Relaxed crystal structures

Ni2MnSn (Fm-3m), relaxed in PBE:
{"group": "Fm-3m", "cell": {"a": 6.058}, "sites": [["Ni", "8c", 0.25, 0.25, 0.25], ["Mn", "4a", 0, 0, 0], ["Sn", "4b", 0.5, 0.5, 0.5]]}

LiMnNi2 (Fm-3m), relaxed in r2SCAN:
{"group": "Fm-3m", "cell": {"a": 5.675}, "sites": [["Ni", "8c", 0.25, 0.25, 0.25], ["Mn", "4a", 0, 0, 0], ["Li", "4b", 0.5, 0.5, 0.5]]}

MnNi2Be (Fm-3m), relaxed in r2SCAN:
{"group": "Fm-3m", "cell": {"a": 5.538}, "sites": [["Ni", "8c", 0.25, 0.25, 0.25], ["Mn", "4a", 0, 0, 0], ["Be", "4b", 0.5, 0.5, 0.5]]}
